Relaxed structures from a DFT study of Ru on Zr's site in ZrO2 (P21/c)

They can include metastable forms and reference structures, such as a clean host or a free molecule. Learned potentials proposed many of the starting structures, and made any amorphous part.

A periodic cell (O96RuZr47, charge +1, net moment 3 μB), relaxed in r2SCAN:
144
Lattice="-4.2817 -10.4501 -5.2588 4.2817 -10.4501 5.2588 -11.1779 5.2251 5.2588" pbc="T T T"
Zr -3.385 -10.294 -3.741
O -4.951 -9.104 -2.778
O -4.493 -11.78 -2.454
O -4.475 -6.556 -2.508
O -2.625 -14.816 -1.804
O -7.777 -9.56 -1.828
O -2.633 -9.588 -1.812
O -2.598 -4.297 -1.842
Zr -6.064 -10.668 -1.511
Zr -6.048 -5.444 -1.517
Zr -3.814 -13.291 -1.088
Zr -8.965 -8.056 -1.101
Zr -3.812 -8.066 -1.119
O -2.093 -17.438 -0.821
O -7.255 -12.171 -0.793
O -2.08 -12.207 -0.813
O -12.395 -6.963 -0.806
O -7.24 -6.953 -0.806
O -2.097 -6.945 -0.817
O -0.281 -19.841 -0.22
O -5.393 -14.417 -0.106
O -0.227 -14.431 -0.113
O -10.532 -9.181 -0.119
O -5.384 -9.176 -0.123
O -0.265 -9.18 -0.123
O -10.561 -3.962 -0.115
O -0.244 -3.981 -0.11
O -5.362 -3.931 -0.138
O -4.918 -11.725 0.142
O -10.063 -6.496 0.114
O -4.914 -6.476 0.122
O -3.022 -3.448 0.739
O -3.061 -13.946 0.826
O -8.206 -8.726 0.812
O -3.064 -8.706 0.813
O -13.434 -3.496 0.806
O -8.213 -3.499 0.805
Zr -1.361 -18.079 1.11
Zr -6.493 -12.844 1.113
Zr -1.342 -12.849 1.103
Zr -11.631 -7.636 1.101
Zr -6.483 -7.611 1.108
Zr -1.353 -7.596 1.099
Zr -11.673 -2.403 1.095
Zr -6.491 -2.389 1.098
Zr -1.28 -2.363 1.129
Zr -4.257 -15.457 1.539
Zr 0.894 -15.466 1.524
Zr -9.399 -10.238 1.523
Zr -4.252 -10.228 1.528
Zr 0.825 -10.209 1.474
Zr -9.409 -5.009 1.525
Zr -4.237 -4.968 1.503
Zr 0.903 -5.008 1.527
Zr -4.248 0.211 1.528
O -2.525 -16.57 1.82
O -7.683 -11.341 1.831
O -2.505 -11.316 1.813
O -12.803 -6.108 1.823
O -7.683 -6.112 1.828
O -2.523 -6.073 1.803
O -7.682 -0.882 1.813
O -2.522 -0.883 1.822
O -5.833 -14.337 2.518
O -0.663 -14.315 2.52
O -10.977 -9.133 2.515
O -5.826 -9.107 2.518
O -0.639 -9.09 2.522
O -10.991 -3.885 2.508
O -5.826 -3.877 2.499
O -0.659 -3.861 2.52
O -5.829 1.343 2.511
O -5.362 -17.017 2.742
O -10.509 -11.843 2.733
O -0.168 -11.769 2.741
O -10.49 -6.586 2.748
O -10.519 -1.342 2.743
O -5.352 -1.34 2.739
O -5.349 -11.796 2.757
O -5.344 -6.556 2.756
O -0.215 -6.554 2.752
O -8.67 -14.795 3.417
O -3.496 -14.798 3.44
O -3.49 -9.563 3.438
O 1.697 -9.566 3.428
O -8.655 -4.344 3.436
O -3.484 -4.306 3.407
O -8.655 0.878 3.439
O -8.652 -9.578 3.45
Zr -6.933 -15.905 3.737
Zr -12.075 -10.689 3.725
Zr -6.934 -10.688 3.742
Zr -1.778 -10.671 3.739
Zr -12.086 -5.456 3.719
Zr -6.931 -5.446 3.732
Zr -1.786 -5.429 3.73
Zr -12.075 -0.219 3.735
Zr -6.934 -0.206 3.728
Zr 0.486 -13.26 4.133
Zr -9.853 -2.832 4.142
Zr -9.87 -13.328 4.157
Zr -4.695 -13.288 4.16
Zr -9.837 -8.067 4.153
Zr -4.689 -8.057 4.152
Zr 0.432 -8.012 4.181
Zr -4.696 -2.822 4.153
Zr -9.862 2.41 4.197
O -8.14 -12.208 4.443
O -2.962 -12.182 4.443
O 2.323 -12.01 4.39
O -2.967 -6.943 4.447
O -8.128 -1.734 4.443
O -8.123 -6.945 4.477
O -1.122 -9.179 5.139
O -6.264 -3.961 5.141
O -6.277 -9.179 5.152
O -10.96 -11.771 5.375
O -5.807 -11.727 5.381
O -0.619 -11.714 5.363
O -10.939 -6.491 5.372
O -5.789 -6.511 5.411
O -0.625 -6.507 5.374
O -10.941 -1.282 5.378
O -5.797 -1.268 5.369
O -10.794 3.783 5.554
O -9.093 -8.697 6.084
O -3.936 -8.724 6.061
O 1.206 -8.721 6.053
O -9.107 -3.509 6.059
O -3.939 -3.506 6.063
O -9.041 1.674 6.064
Zr -7.386 -2.387 6.337
Zr -7.351 -7.653 6.365
Zr -2.219 -7.629 6.366
Zr -5.121 -10.234 6.794
Zr -5.122 -5.01 6.782
O -8.559 -11.323 7.068
O -8.559 -6.065 7.09
O -3.426 -6.127 7.085
O -8.564 -0.903 7.085
O -6.686 -9.083 7.779
O -6.801 -3.929 7.767
O -6.32 -6.498 8.094
Ru -7.901 -5.355 8.778

A periodic cell (O96RuZr47, net moment 2 μB), relaxed in r2SCAN:
144
Lattice="-4.2817 -10.4501 -5.2588 4.2817 -10.4501 5.2588 -11.1779 5.2251 5.2588" pbc="T T T"
Zr -3.398 -10.268 -3.747
O -4.96 -9.106 -2.743
O -4.493 -11.778 -2.469
O -4.472 -6.567 -2.51
O -2.627 -14.804 -1.811
O -7.785 -9.567 -1.816
O -2.631 -9.581 -1.812
O -2.611 -4.332 -1.831
Zr -6.063 -10.669 -1.511
Zr -6.042 -5.44 -1.523
Zr -3.82 -13.287 -1.099
Zr -8.966 -8.055 -1.1
Zr -3.814 -8.066 -1.109
O -2.096 -17.414 -0.81
O -7.254 -12.18 -0.798
O -2.087 -12.197 -0.813
O -12.39 -6.967 -0.813
O -7.239 -6.953 -0.807
O -2.091 -6.957 -0.814
O -0.273 -19.726 -0.137
O -5.395 -14.412 -0.113
O -0.236 -14.42 -0.117
O -10.534 -9.183 -0.119
O -5.39 -9.179 -0.111
O -0.257 -9.182 -0.119
O -10.552 -3.962 -0.117
O -0.239 -3.978 -0.115
O -5.368 -3.936 -0.131
O -4.922 -11.723 0.137
O -10.063 -6.495 0.116
O -4.912 -6.482 0.121
O -3.065 -13.941 0.82
O -8.211 -8.721 0.816
O -3.065 -8.71 0.82
O -13.398 -3.502 0.812
O -8.212 -3.497 0.809
O -3.033 -3.458 0.764
Zr -1.338 -18.097 1.102
Zr -6.496 -12.85 1.111
Zr -1.341 -12.847 1.104
Zr -11.64 -7.627 1.101
Zr -6.485 -7.612 1.108
Zr -1.346 -7.605 1.103
Zr -11.665 -2.4 1.094
Zr -6.484 -2.393 1.096
Zr -1.297 -2.346 1.096
Zr -4.245 -15.462 1.534
Zr 0.895 -15.466 1.523
Zr -9.404 -10.237 1.525
Zr -4.257 -10.23 1.532
Zr 0.852 -10.219 1.5
Zr -9.408 -5.008 1.527
Zr -4.239 -4.972 1.504
Zr 0.899 -5 1.525
Zr -4.251 0.218 1.528
O -2.517 -16.56 1.819
O -7.682 -11.336 1.825
O -2.518 -11.321 1.815
O -12.81 -6.103 1.82
O -7.683 -6.11 1.826
O -2.522 -6.08 1.803
O -7.679 -0.88 1.811
O -2.527 -0.872 1.824
O -5.828 -14.337 2.516
O -0.66 -14.317 2.513
O -10.979 -9.123 2.513
O -5.83 -9.105 2.52
O -0.65 -9.097 2.521
O -10.984 -3.884 2.511
O -5.827 -3.88 2.504
O -0.664 -3.863 2.512
O -5.831 1.346 2.511
O -5.357 -17.018 2.743
O -10.51 -11.829 2.74
O -0.189 -11.773 2.744
O -10.493 -6.58 2.749
O -10.51 -1.344 2.746
O -5.353 -1.343 2.743
O -5.354 -11.797 2.756
O -5.346 -6.56 2.752
O -0.209 -6.561 2.751
O -8.664 -14.797 3.427
O -3.494 -14.798 3.442
O -8.654 -9.576 3.445
O -3.497 -9.568 3.443
O 1.692 -9.547 3.437
O -8.653 -4.346 3.439
O -3.491 -4.321 3.418
O -8.656 0.881 3.44
Zr -6.933 -15.902 3.733
Zr -12.078 -10.683 3.729
Zr -6.94 -10.69 3.745
Zr -1.777 -10.671 3.739
Zr -12.088 -5.452 3.721
Zr -6.929 -5.449 3.735
Zr -1.779 -5.433 3.728
Zr -12.074 -0.223 3.735
Zr -6.937 -0.21 3.729
Zr 0.519 -13.248 4.134
Zr -9.85 -2.835 4.149
Zr -9.887 -13.336 4.167
Zr -4.692 -13.288 4.159
Zr -9.841 -8.066 4.154
Zr -4.693 -8.058 4.156
Zr 0.454 -8.031 4.173
Zr -4.696 -2.829 4.157
Zr -9.869 2.419 4.183
O -8.137 -12.201 4.448
O -2.963 -12.183 4.445
O 2.293 -12.101 4.394
O -2.965 -6.949 4.443
O -8.125 -1.735 4.444
O -8.122 -6.952 4.469
O -1.12 -9.178 5.139
O -6.267 -3.963 5.143
O -6.273 -9.185 5.151
O -10.949 -11.747 5.376
O -5.797 -11.727 5.38
O -0.622 -11.712 5.368
O -10.941 -6.493 5.375
O -5.789 -6.509 5.4
O -0.629 -6.499 5.375
O -10.939 -1.28 5.379
O -5.796 -1.27 5.373
O -10.81 3.829 5.513
O -9.092 -8.718 6.073
O -3.936 -8.719 6.065
O 1.199 -8.706 6.072
O -9.101 -3.507 6.062
O -3.944 -3.503 6.071
O -9.053 1.691 6.065
Zr -7.361 -7.641 6.375
Zr -2.215 -7.621 6.362
Zr -7.381 -2.389 6.351
Zr -5.122 -10.232 6.793
Zr -5.139 -5.012 6.795
O -8.554 -11.328 7.073
O -8.586 -6.117 7.087
O -3.42 -6.118 7.081
O -8.563 -0.896 7.084
O -6.693 -9.092 7.778
O -6.777 -3.906 7.772
O -6.29 -6.521 8.056
Ru -7.887 -5.373 8.783

A periodic cell (O96RuZr47, charge -1, net moment 1 μB), relaxed in r2SCAN:
144
Lattice="-4.2817 -10.4501 -5.2588 4.2817 -10.4501 5.2588 -11.1779 5.2251 5.2588" pbc="T T T"
Zr -3.398 -10.261 -3.751
O -4.963 -9.11 -2.733
O -4.493 -11.777 -2.479
O -4.471 -6.576 -2.513
O -2.629 -14.799 -1.813
O -7.789 -9.57 -1.808
O -2.63 -9.581 -1.812
O -2.626 -4.36 -1.819
Zr -6.062 -10.67 -1.513
Zr -6.035 -5.434 -1.528
Zr -3.824 -13.283 -1.107
Zr -8.966 -8.053 -1.1
Zr -3.814 -8.068 -1.108
O -2.088 -17.413 -0.81
O -7.253 -12.184 -0.801
O -2.089 -12.193 -0.814
O -12.38 -6.971 -0.82
O -7.236 -6.954 -0.811
O -2.086 -6.969 -0.817
O -0.249 -19.683 -0.104
O -5.396 -14.405 -0.119
O -0.239 -14.414 -0.119
O -10.534 -9.184 -0.118
O -5.395 -9.179 -0.109
O -0.248 -9.183 -0.115
O -10.546 -3.962 -0.118
O -0.239 -3.976 -0.12
O -5.379 -3.943 -0.121
O -4.923 -11.721 0.132
O -10.06 -6.495 0.119
O -4.908 -6.486 0.116
O -3.068 -13.939 0.815
O -8.213 -8.714 0.82
O -3.071 -8.711 0.821
O -13.373 -3.509 0.812
O -8.215 -3.493 0.814
O -3.045 -3.471 0.794
Zr -1.33 -18.099 1.097
Zr -6.499 -12.851 1.11
Zr -1.339 -12.847 1.107
Zr -11.644 -7.624 1.1
Zr -6.485 -7.612 1.104
Zr -1.342 -7.611 1.103
Zr -11.659 -2.398 1.095
Zr -6.482 -2.395 1.097
Zr -1.316 -2.335 1.069
Zr -4.241 -15.462 1.528
Zr 0.897 -15.462 1.525
Zr -9.407 -10.234 1.529
Zr -4.259 -10.231 1.534
Zr 0.876 -10.221 1.532
Zr -9.408 -5.007 1.528
Zr -4.244 -4.981 1.509
Zr 0.897 -4.994 1.522
Zr -4.253 0.222 1.526
O -2.513 -16.552 1.815
O -7.679 -11.328 1.821
O -2.531 -11.329 1.816
O -12.808 -6.102 1.819
O -7.68 -6.105 1.821
O -2.522 -6.086 1.803
O -7.678 -0.875 1.809
O -2.535 -0.869 1.836
O -5.822 -14.335 2.513
O -0.665 -14.326 2.506
O -10.978 -9.112 2.514
O -5.832 -9.104 2.519
O -0.691 -9.103 2.509
O -10.981 -3.883 2.513
O -5.828 -3.881 2.509
O -0.667 -3.865 2.508
O -5.832 1.348 2.512
O -5.348 -17.019 2.746
O -10.504 -11.803 2.748
O -0.206 -11.784 2.742
O -5.347 -6.565 2.744
O -0.204 -6.568 2.746
O -10.505 -1.346 2.747
O -5.355 -1.344 2.747
O -5.357 -11.797 2.756
O -10.491 -6.574 2.753
O -8.65 -14.797 3.433
O -3.493 -14.799 3.446
O -8.653 -9.573 3.447
O -3.506 -9.578 3.448
O 1.624 -9.56 3.443
O -8.651 -4.347 3.44
O -3.497 -4.336 3.431
O -8.659 0.883 3.439
Zr -6.931 -15.901 3.729
Zr -12.079 -10.681 3.733
Zr -6.939 -10.687 3.746
Zr -1.775 -10.671 3.738
Zr -12.084 -5.45 3.729
Zr -6.925 -5.45 3.734
Zr -1.771 -5.437 3.726
Zr -12.076 -0.224 3.735
Zr -6.939 -0.209 3.729
Zr -9.886 -13.338 4.167
Zr -4.69 -13.288 4.158
Zr 0.541 -13.235 4.151
Zr -9.84 -8.06 4.162
Zr -4.694 -8.058 4.156
Zr 0.468 -8.061 4.158
Zr -9.845 -2.837 4.155
Zr -4.694 -2.833 4.161
Zr -9.877 2.432 4.166
O -8.131 -12.197 4.447
O -2.965 -12.186 4.445
O 2.232 -12.137 4.43
O -2.961 -6.959 4.434
O -8.122 -1.733 4.441
O -8.117 -6.955 4.463
O -1.124 -9.179 5.141
O -6.268 -3.963 5.14
O -6.269 -9.187 5.15
O -10.941 -11.735 5.377
O -5.791 -11.725 5.38
O -0.636 -11.711 5.376
O -10.941 -6.496 5.38
O -5.785 -6.502 5.375
O -0.636 -6.486 5.377
O -10.937 -1.277 5.378
O -5.793 -1.269 5.377
O -10.813 3.843 5.493
O -9.09 -8.719 6.077
O -3.939 -8.71 6.07
O 1.197 -8.698 6.086
O -9.09 -3.503 6.063
O -3.944 -3.492 6.074
O -9.055 1.698 6.066
Zr -7.355 -7.622 6.385
Zr -2.209 -7.614 6.359
Zr -7.372 -2.386 6.361
Zr -5.123 -10.228 6.794
Zr -5.148 -5.018 6.801
O -8.55 -11.331 7.072
O -8.573 -6.124 7.081
O -3.395 -6.098 7.067
O -8.56 -0.889 7.083
O -6.706 -9.103 7.778
O -6.733 -3.865 7.764
O -6.198 -6.549 7.999
Ru -7.845 -5.363 8.786
